Relaxed surfaces of Ir4AlMg3 (Im-3m)

Miller indices refer to the conventional cell with roughly a = 6.1 Å. A slab's termination, or an adsorbate's site, needn't be the most stable one. Unless it was free, the lattice is the bulk crystal's, which may come from another functional.

A (110) slab (3 Al, 12 Ir and 9 Mg atoms), relaxed in PBEsol with the first 8 atoms held:
24
Lattice="5.2846 0 0 -1.7615 4.9823 0 0 0 25.1071" pbc="T T F"
Al 0 0 11.475
Ir 2.642 0 11.475
Ir -0.881 2.491 11.475
Mg 1.762 2.491 11.475
Ir 0.881 1.246 13.632
Mg 3.523 1.246 13.632
Mg 0 3.737 13.632
Ir 2.642 3.737 13.632
Mg 0 0 6.919
Ir 2.642 0 7.23
Ir -0.881 2.491 7.23
Al 1.762 2.491 7.26
Ir 0.851 1.204 9.31
Mg 3.499 1.262 9.344
Mg 0.024 3.72 9.344
Ir 2.672 3.779 9.31
Al 1.762 2.491 15.578
Mg 0 0 15.76
Ir 2.642 0 15.933
Ir -0.881 2.491 15.933
Ir 1.044 1.477 17.715
Ir 2.479 3.505 17.715
Mg 3.743 1.09 18.285
Mg -0.22 3.892 18.285

A (310) slab (6 Al, 24 Ir and 18 Mg atoms), relaxed in PBEsol with the first 16 atoms held:
48
Lattice="6.1021 0 0 -3.051 9.6482 0 0 0 24.9331" pbc="T T F"
Ir 1.526 2.894 11.019
Ir 4.577 2.894 11.019
Mg 0 7.719 11.019
Al 3.051 7.719 11.019
Mg 0 0.965 11.984
Mg 3.051 0.965 11.984
Ir -1.526 5.789 11.984
Ir 1.526 5.789 11.984
Al 0 3.859 12.949
Mg 3.051 3.859 12.949
Ir -1.526 8.683 12.949
Ir 1.526 8.683 12.949
Ir 1.526 1.93 13.914
Ir 4.577 1.93 13.914
Mg 0 6.754 13.914
Mg 3.051 6.754 13.914
Mg 3.051 5.746 7.064
Ir 1.791 1.297 7.351
Ir 4.311 1.297 7.351
Al 0 5.496 7.528
Mg 3.051 8.847 7.835
Mg 0 8.605 7.937
Ir 1.671 3.726 8.055
Ir 4.431 3.726 8.055
Ir -1.572 6.793 8.998
Ir 1.572 6.793 8.998
Mg 0 1.931 9.152
Al 3.051 1.843 9.373
Mg 3.051 4.847 10.044
Ir -1.556 9.567 9.982
Ir 1.556 9.567 9.982
Mg 0 4.813 10.052
Ir -1.465 4.872 14.883
Ir 1.465 4.872 14.883
Al 0 9.61 14.866
Mg 0 0.007 14.963
Mg 3.051 2.997 15.573
Mg 0 2.895 15.819
Ir -1.513 7.691 15.966
Ir 1.513 7.691 15.966
Al 3.051 5.764 16.669
Ir 1.717 1.142 16.837
Ir 4.385 1.142 16.837
Mg 0 5.675 17.054
Ir 1.786 3.606 17.636
Ir 4.316 3.606 17.636
Mg 3.051 8.966 17.734
Mg 0 8.745 17.84

A (100) slab (4 Al, 16 Ir and 12 Mg atoms), relaxed in PBEsol with the first 16 atoms held:
32
Lattice="6.1021 0 0 0 6.1021 0 0 0 24.9986" pbc="T T F"
Mg 0 0 10.211
Mg 3.051 0 10.211
Mg 0 3.051 10.211
Al 3.051 3.051 10.211
Ir 1.526 1.526 11.737
Ir 4.577 1.526 11.737
Ir 1.526 4.577 11.737
Ir 4.577 4.577 11.737
Al 0 0 13.262
Mg 3.051 0 13.262
Mg 0 3.051 13.262
Mg 3.051 3.051 13.262
Ir 1.526 1.526 14.788
Ir 4.577 1.526 14.788
Ir 1.526 4.577 14.788
Ir 4.577 4.577 14.788
Mg 3.051 0 7.142
Mg 0 3.051 7.142
Mg 3.051 3.051 7.094
Al 0 0 7.517
Ir 1.557 1.557 8.634
Ir 4.546 1.557 8.634
Ir 1.557 4.546 8.634
Ir 4.546 4.546 8.634
Al 3.051 3.051 16.05
Mg 3.051 0 16.284
Mg 0 3.051 16.284
Mg 0 0 16.613
Ir 1.782 1.782 17.785
Ir 4.32 1.782 17.785
Ir 1.782 4.32 17.785
Ir 4.32 4.32 17.785

A (211) slab (5 Al, 20 Ir and 15 Mg atoms), relaxed in PBEsol:
40
Lattice="5.2846 0 0 0 8.6296 0 0 0 26.7758" pbc="T T F"
Mg 0.03 2.212 7.037
Ir 2.648 1.734 7.437
Mg 3.17 4.306 8.097
Ir 0.941 0.054 8.454
Ir 0.525 4.381 8.636
Al 3.719 8.525 8.575
Ir 4.601 6.391 9.538
Ir 4.342 2.245 9.59
Mg 1.933 6.516 9.561
Mg 1.692 2.219 9.748
Ir 2.652 0.031 10.923
Mg 0.004 0.053 10.912
Ir 2.702 4.361 10.856
Al 0.033 4.289 11.041
Mg 3.549 2.185 12.111
Ir 0.924 6.509 12.117
Mg 3.566 6.501 12.119
Ir 0.902 2.175 12.206
Ir 4.404 0.026 13.388
Ir 4.404 4.336 13.388
Mg 1.762 4.371 13.388
Al 1.762 8.619 13.388
Ir 2.622 2.175 14.569
Mg 5.259 2.185 14.665
Ir 2.599 6.509 14.659
Mg 5.242 6.501 14.657
Al 3.49 4.289 15.735
Ir 0.871 0.031 15.853
Mg 3.519 0.053 15.864
Ir 0.821 4.361 15.92
Mg 1.831 2.219 17.027
Ir 4.465 2.245 17.186
Ir 4.206 6.391 17.238
Mg 1.59 6.516 17.215
Ir 2.998 4.381 18.14
Al 5.089 8.525 18.201
Ir 2.582 0.054 18.322
Mg 0.353 4.306 18.679
Ir 0.875 1.734 19.339
Mg 3.493 2.212 19.739
